Relaxed structures: I4/mmm WSi2(001) on Pm-3m Sr3BiN(100)

10 cells of WSi2(001) on 4 of Sr3BiN(100), with [3-10] along [001]; the film is strained by +2.8% and +2.8% in the plane and −0.9% along its normal. The learned potential PET-MAD placed the film on the substrate, for up to three pairs of terminations. DFT then relaxed up to 6 Å on each side of the interface, with the rest of the substrate held and the rest of the film rigid, and the same atoms of each slab alone.

The interface (20 Bi, 20 N, 60 Si, 60 Sr and 30 W atoms), relaxed in r2SCAN+rVV10:
190
Lattice="0 10.4183 0 -10.4183 0 0 0 0 51.84" pbc="T T F"
Sr -3.163 0.001 6.742
Sr -3.163 5.21 6.742
N -2.515 2.593 6.831
N -2.515 7.802 6.831
Sr -0.294 2.605 6.861
Sr -0.294 7.814 6.861
Bi -10.411 5.207 9.187
Bi -10.411 10.416 9.187
Sr -2.956 2.603 9.267
Sr -2.956 7.812 9.267
Sr -7.599 2.603 9.352
Sr -7.599 7.812 9.352
Bi -5.247 5.207 9.512
Bi -5.247 10.416 9.512
N -7.813 2.603 11.807
Sr -0.031 2.604 11.773
N -7.813 7.812 11.807
Sr -0.031 7.813 11.773
Sr -7.842 0 11.88
Sr -2.582 0 11.871
N -2.599 2.602 11.941
Sr -7.842 5.209 11.88
Sr -2.582 5.209 11.871
N -2.599 7.811 11.941
Sr -5.191 2.604 12.002
Sr -5.191 7.813 12.002
Bi -5.209 0 14.49
Bi 0 0 14.49
Sr -7.814 2.605 14.49
Sr -2.605 2.605 14.49
Bi -5.209 5.209 14.49
Bi 0 5.209 14.49
Sr -7.814 7.814 14.49
Sr -2.605 7.814 14.49
Sr -7.814 0 17.094
Sr -2.605 0 17.094
N -7.814 2.605 17.094
Sr -5.209 2.605 17.094
N -2.605 2.605 17.094
Sr 0 2.605 17.094
Sr -7.814 5.209 17.094
Sr -2.605 5.209 17.094
N -7.814 7.814 17.094
Sr -5.209 7.814 17.094
N -2.605 7.814 17.094
Sr 0 7.814 17.094
Bi -5.209 0 19.699
Bi 0 0 19.699
Sr -7.814 2.605 19.699
Sr -2.605 2.605 19.699
Bi -5.209 5.209 19.699
Bi 0 5.209 19.699
Sr -7.814 7.814 19.699
Sr -2.605 7.814 19.699
Sr -7.814 0 22.304
Sr -2.605 0 22.304
N -7.814 2.605 22.304
Sr -5.209 2.605 22.304
N -2.605 2.605 22.304
Sr 0 2.605 22.304
Sr -7.814 5.209 22.304
Sr -2.605 5.209 22.304
N -7.814 7.814 22.304
Sr -5.209 7.814 22.304
N -2.605 7.814 22.304
Sr 0 7.814 22.304
Bi -5.209 0 24.908
Bi 0 0 24.908
Sr -7.814 2.605 24.908
Sr -2.605 2.605 24.908
Bi -5.209 5.209 24.908
Bi 0 5.209 24.908
Sr -7.814 7.814 24.908
Sr -2.605 7.814 24.908
Sr -0.014 2.614 27.406
Sr -0.005 7.787 27.407
Sr -7.79 10.4 27.417
N -7.803 2.585 27.517
Sr -7.8 5.224 27.538
Sr -2.625 5.2 27.544
N -7.811 7.813 27.472
Sr -2.65 10.405 27.527
Sr -5.199 2.607 27.595
N -2.612 2.601 27.59
Sr -5.225 7.77 27.649
N -2.607 7.793 27.623
Bi -0.048 0.023 29.744
Sr -7.952 2.522 29.944
Bi -0.001 5.173 29.853
Sr -2.43 2.622 30.088
Sr -2.395 7.789 30.115
Sr -8.068 7.982 30.051
Bi -5.221 10.345 30.096
Bi -5.241 5.102 30.243
Sr -8.231 5.059 32.421
N -7.77 7.577 32.433
Sr -5.537 2.093 32.692
Sr -9.449 0.682 32.793
Sr -5.473 7.974 32.885
N -7.921 2.646 33.087
Si -8.656 7.869 33.791
Si -8.021 2.662 34.797
Si -0.98 1.892 34.948
Si -3.87 0.774 35.018
Si -10.227 9.102 35.027
Si -7.092 10.101 35.005
Si -5.117 4.074 35.092
Si -1.849 4.908 35.083
Si -9.201 6.035 35.141
Si -3.022 8.095 35.07
W -9.175 0.783 36.251
W -6.008 1.844 36.282
W -2.975 2.864 36.274
W -10.248 3.898 36.256
W -7.181 4.913 36.294
W -3.916 5.983 36.302
W -0.851 7.067 36.282
W -8.162 8.103 36.329
W -5.001 9.201 36.309
W -1.875 10.162 36.263
Si -6.052 7.04 37.411
Si -3.962 0.77 37.531
Si -0.853 1.831 37.49
Si -8.117 2.874 37.489
Si -5.039 3.915 37.539
Si -1.908 4.951 37.543
Si -2.945 8.101 37.539
Si -10.203 9.101 37.541
Si -7.105 10.191 37.519
Si -9.202 6.014 37.57
Si -9.186 0.8 38.821
Si -6.068 1.832 38.826
Si -2.935 2.872 38.83
Si -10.223 3.9 38.821
Si -7.108 4.965 38.822
Si -3.992 6.012 38.826
Si -0.86 7.047 38.833
Si -5.036 9.114 38.829
Si -1.885 10.176 38.829
Si -8.122 8.08 38.853
W -3.979 0.792 40.119
W -0.854 1.834 40.119
W -8.147 2.876 40.119
W -5.021 3.918 40.119
W -1.896 4.959 40.119
W -9.188 6.001 40.119
W -6.063 7.043 40.119
W -2.937 8.085 40.119
W -10.23 9.127 40.119
W -7.105 10.169 40.119
Si -9.188 0.791 41.385
Si -6.063 1.833 41.385
Si -2.937 2.875 41.385
Si -10.23 3.916 41.385
Si -7.105 4.958 41.385
Si -3.979 6 41.385
Si -0.854 7.042 41.385
Si -8.147 8.084 41.385
Si -5.021 9.126 41.385
Si -1.896 10.167 41.385
Si -3.98 0.789 42.672
Si -0.855 1.831 42.672
Si -8.148 2.873 42.672
Si -5.022 3.915 42.672
Si -1.897 4.956 42.672
Si -9.189 5.998 42.672
Si -6.064 7.04 42.672
Si -2.938 8.082 42.672
Si -10.231 9.124 42.672
Si -7.106 10.165 42.672
W -9.191 0.789 43.936
W -6.066 1.831 43.936
W -2.94 2.873 43.936
W -10.233 3.915 43.936
W -7.107 4.957 43.936
W -3.982 5.998 43.936
W -0.856 7.04 43.936
W -8.149 8.082 43.936
W -5.024 9.124 43.936
W -1.898 10.166 43.936
Si -3.98 0.788 45.139
Si -0.855 1.83 45.139
Si -8.148 2.872 45.139
Si -5.022 3.913 45.139
Si -1.897 4.955 45.139
Si -9.189 5.997 45.139
Si -6.064 7.039 45.139
Si -2.938 8.081 45.139
Si -10.231 9.123 45.139
Si -7.106 10.164 45.139

The strained slab of I4/mmm WSi2(001) alone (60 Si and 30 W atoms), relaxed in r2SCAN+rVV10:
90
Lattice="0 10.4183 0 -10.4183 0 0 0 0 24" pbc="T T F"
Si -3.99 0.774 6.987
Si -0.864 1.816 6.987
Si -8.157 2.858 6.987
Si -5.032 3.9 6.987
Si -1.906 4.942 6.987
Si -9.199 5.984 6.987
Si -6.073 7.025 6.987
Si -2.948 8.067 6.987
Si -10.241 9.109 6.987
Si -7.115 10.151 6.987
W -9.198 0.774 8.159
W -6.073 1.816 8.159
W -2.948 2.858 8.159
W -10.241 3.9 8.159
W -7.115 4.942 8.159
W -3.989 5.984 8.159
W -0.864 7.026 8.159
W -8.157 8.067 8.159
W -5.031 9.109 8.159
W -1.906 10.151 8.159
Si -3.989 0.774 9.441
Si -0.864 1.816 9.441
Si -8.156 2.858 9.441
Si -5.031 3.9 9.441
Si -1.905 4.942 9.441
Si -9.198 5.984 9.441
Si -6.073 7.025 9.441
Si -2.947 8.067 9.441
Si -10.24 9.109 9.441
Si -7.115 10.151 9.441
Si -9.199 0.775 10.715
Si -6.073 1.817 10.715
Si -2.948 2.859 10.715
Si -10.241 3.9 10.715
Si -7.115 4.942 10.715
Si -3.99 5.984 10.715
Si -0.864 7.026 10.715
Si -8.157 8.068 10.715
Si -5.032 9.11 10.715
Si -1.906 10.151 10.715
W -3.99 0.775 12.002
W -0.864 1.817 12.002
W -8.157 2.859 12.002
W -5.032 3.901 12.002
W -1.906 4.943 12.002
W -9.199 5.984 12.002
W -6.073 7.026 12.002
W -2.948 8.068 12.002
W -10.241 9.11 12.002
W -7.115 10.152 12.002
Si -9.199 0.774 13.267
Si -6.073 1.816 13.267
Si -2.948 2.858 13.267
Si -10.241 3.9 13.267
Si -7.115 4.941 13.267
Si -3.99 5.983 13.267
Si -0.864 7.025 13.267
Si -8.157 8.067 13.267
Si -5.032 9.109 13.267
Si -1.906 10.151 13.267
Si -3.991 0.772 14.554
Si -0.865 1.814 14.554
Si -8.158 2.856 14.554
Si -5.032 3.898 14.554
Si -1.907 4.94 14.554
Si -9.2 5.981 14.554
Si -6.074 7.023 14.554
Si -2.949 8.065 14.554
Si -10.242 9.107 14.554
Si -7.116 10.149 14.554
W -9.201 0.772 15.818
W -6.076 1.814 15.818
W -2.95 2.856 15.818
W -10.243 3.898 15.818
W -7.118 4.94 15.818
W -3.992 5.981 15.818
W -0.867 7.023 15.818
W -8.16 8.065 15.818
W -5.034 9.107 15.818
W -1.909 10.149 15.818
Si -3.991 0.771 17.021
Si -0.865 1.813 17.021
Si -8.158 2.855 17.021
Si -5.032 3.897 17.021
Si -1.907 4.938 17.021
Si -9.2 5.98 17.021
Si -6.074 7.022 17.021
Si -2.949 8.064 17.021
Si -10.242 9.106 17.021
Si -7.116 10.148 17.021
